Relaxed crystal structures

Li2Th2Si3 (Cmcm), relaxed in r2SCAN:
{"group": "Cmcm", "cell": {"a": 4.408, "b": 18.477, "c": 6.791}, "sites": [["Th", "4c", 0, 0.4501, 0.25], ["Th", "4c", 0, 0.656, 0.25], ["Si", "8f", 0, 0.0599, 0.0729], ["Si", "4c", 0, 0.2802, 0.25], ["Li", "8f", 0, 0.1881, 0.5652]]}

Li7Si2B18 (Amm2), relaxed in r2SCAN:
{"group": "Amm2", "cell": {"a": 4.245, "b": 8.281, "c": 14.38}, "sites": [["B", "4d", 0, 0.3941, 0.0618], ["B", "4d", 0, 0.3938, 0.939], ["B", "4d", 0, 0.2904, 0.1651], ["B", "4d", 0, 0.2905, 0.8358], ["B", "4d", 0, 0.1076, 0.2271], ["B", "4d", 0, 0.1046, 0.7718], ["B", "4c", 0.2936, 0, 0.5007], ["B", "8f", 0.295, 0.2522, 0.2517], ["Li", "4e", 0.5, 0.2879, 0.0958], ["Li", "4e", 0.5, 0.277, 0.9143], ["Li", "2b", 0.5, 0, 0.2209], ["Li", "2b", 0.5, 0, 0.798], ["Li", "2a", 0, 0, 0.9179], ["Si", "2a", 0, 0, 0.0888], ["Si", "2b", 0.5, 0, 1.0196]]}

Li5Si2B12 (Amm2), relaxed in r2SCAN:
{"group": "Amm2", "cell": {"a": 8.458, "b": 4.178, "c": 23.09}, "sites": [["B", "4c", 0.2554, 0, 0.0388], ["B", "4c", 0.2567, 0, 0.9629], ["B", "4c", 0.2445, 0, 0.1482], ["B", "4c", 0.2276, 0, 0.8571], ["B", "4c", 0.1029, 0, 0.092], ["B", "4c", 0.1005, 0, 0.9149], ["B", "4c", 0.3966, 0, 0.0947], ["B", "4c", 0.3963, 0, 0.9033], ["B", "8f", 0.2497, 0.2962, 0.0932], ["B", "8f", 0.2485, 0.2973, 0.9089], ["Si", "4c", 0.2619, 0, 0.2379], ["Si", "4c", 0.1497, 0, 0.7745], ["Li", "4c", 0.2436, 0, 0.4982], ["Li", "2a", 0, 0, 0.0015], ["Li", "2b", 0.5, 0, 0.9954], ["Li", "2a", 0, 0, 0.6268], ["Li", "2b", 0.5, 0, 0.6113], ["Li", "2a", 0, 0, 0.2047], ["Li", "2b", 0.5, 0, 0.188], ["Li", "2a", 0, 0, 0.3675], ["Li", "2b", 0.5, 0, 0.3352]]}

Li5Si2B12 (Cmcm), no spin, relaxed in r2SCAN:
{"group": "Cmcm", "cell": {"a": 4.162, "b": 23.108, "c": 8.389}, "sites": [["Li", "4a", 0, 0, 0], ["Li", "4c", 0, 0.1278, 0.25], ["Li", "4c", 0, 0.5014, 0.25], ["Li", "4c", 0, 0.7199, 0.25], ["Li", "4c", 0, 0.8609, 0.25], ["Si", "8f", 0, 0.2691, 0.0573], ["B", "8f", 0, 0.3549, 0.0102], ["B", "8f", 0, 0.4059, 0.6468], ["B", "8f", 0, 0.4102, 0.1494], ["B", "8f", 0, 0.4622, 0.5002], ["B", "16h", 0.203, 0.0918, 0.5019]]}

Li5Si2B12 (P21/m), relaxed in r2SCAN:
{"group": "P2_1/m", "cell": {"a": 8.307, "b": 8.37, "c": 11.716, "beta": 100.21}, "sites": [["Li", "2e", 0.0613, 0.25, 0.4978], ["Li", "2e", 0.1852, 0.25, 0.2407], ["Li", "2e", 0.3197, 0.25, 0.779], ["Li", "2e", 0.3901, 0.25, 0.0598], ["Li", "2e", 0.4376, 0.25, 0.4978], ["Li", "2e", 0.6851, 0.25, 0.2404], ["Li", "2e", 0.8198, 0.25, 0.7791], ["Li", "2e", 0.8899, 0.25, 0.06], ["Li", "4f", 0.2499, 0.5614, 0.4996], ["Si", "4f", 0.1154, 0.0573, 0.9614], ["Si", "4f", 0.3847, 0.5573, 0.0386], ["B", "4f", 0.0187, 0.5004, 0.5747], ["B", "4f", 0.0394, 0.1494, 0.6784], ["B", "4f", 0.0511, 0.647, 0.6867], ["B", "4f", 0.0725, 0.01, 0.7894], ["B", "4f", 0.103, 0.0029, 0.3175], ["B", "4f", 0.1941, 0.0066, 0.6821], ["B", "4f", 0.3058, 0.0029, 0.3176], ["B", "4f", 0.3969, 0.0066, 0.6821], ["B", "4f", 0.4278, 0.5101, 0.2106], ["B", "4f", 0.4502, 0.6494, 0.3216], ["B", "4f", 0.4577, 0.147, 0.3133], ["B", "4f", 0.4814, 0.0004, 0.4253]]}

Li5Si3B12 (I-4m2), relaxed in r2SCAN:
{"group": "I-4m2", "cell": {"a": 4.147, "c": 26.863}, "sites": [["B", "4e", 0, 0, 0.0325], ["B", "4e", 0, 0, 0.124], ["B", "8i", 0.2977, 0, 0.0793], ["B", "8i", 0.2982, 0, 0.9217], ["Si", "4e", 0, 0, 0.1978], ["Si", "2d", 0, 0.5, 0.75], ["Li", "2c", 0, 0.5, 0.25], ["Li", "4f", 0, 0.5, -0.0007], ["Li", "4e", 0, 0, 0.3794]]}

Li5Si2B12 (C2), relaxed in r2SCAN:
{"group": "C2", "cell": {"a": 22.488, "b": 5.893, "c": 5.916, "beta": 89.93}, "sites": [["Si", "4c", 0.0125, 0.055, 0.2009], ["Si", "4c", 0.0128, 0.461, 0.7994], ["B", "4c", 0.1021, 0.0201, 0.2364], ["B", "4c", 0.1023, 0.4982, 0.7641], ["B", "4c", 0.2117, 0.009, 0.2602], ["B", "4c", 0.2118, 0.5123, 0.7403], ["B", "4c", 0.1562, 0.1658, 0.392], ["B", "4c", 0.1604, 0.1506, 0.0947], ["B", "4c", 0.1532, 0.8689, 0.4047], ["B", "4c", 0.1578, 0.8531, 0.1095], ["B", "4c", 0.1581, 0.6507, 0.9057], ["B", "4c", 0.1533, 0.664, 0.6097], ["B", "4c", 0.1604, 0.3528, 0.8903], ["B", "4c", 0.156, 0.3672, 0.5942], ["Li", "4c", 0.1068, 0.0346, 0.7806], ["Li", "4c", 0.1048, 0.4666, 0.2038], ["Li", "4c", 0.2509, 0.1975, 0.5663], ["Li", "4c", 0.2489, 0.8303, 0.9352], ["Li", "4c", 0.0544, 0.7537, 0.495]]}

Li5Si2B12 (P-1), relaxed in r2SCAN:
{"group": "P-1", "cell": {"a": 11.574, "b": 5.946, "c": 5.901, "alpha": 89.77, "beta": 91.34, "gamma": 104.34}, "sites": [["Si", "2i", 0.0286, 0.8373, 0.9232], ["Si", "2i", 0.0226, 0.2074, 0.4822], ["B", "2i", 0.2042, 0.8698, 0.9781], ["B", "2i", 0.2027, 0.3421, 0.4891], ["B", "2i", 0.4234, 0.9611, -0.003], ["B", "2i", 0.4231, 0.4647, 0.4945], ["B", "2i", 0.3151, 0.0655, 0.1331], ["B", "2i", 0.3181, 0.0548, 0.8352], ["B", "2i", 0.3076, 0.7657, 0.1437], ["B", "2i", 0.3119, 0.7555, 0.8468], ["B", "2i", 0.315, 0.2684, 0.3345], ["B", "2i", 0.3171, 0.2577, 0.6334], ["B", "2i", 0.3071, 0.5594, 0.3473], ["B", "2i", 0.3112, 0.5507, 0.6445], ["Li", "2i", 0.2186, 0.8902, 0.5054], ["Li", "2i", 0.2061, 0.3204, 0.9493], ["Li", "2i", 0.5009, 0.1892, 0.3128], ["Li", "2i", 0.4959, 0.6838, 0.185], ["Li", "2i", 0.0936, 0.5707, 0.233]]}
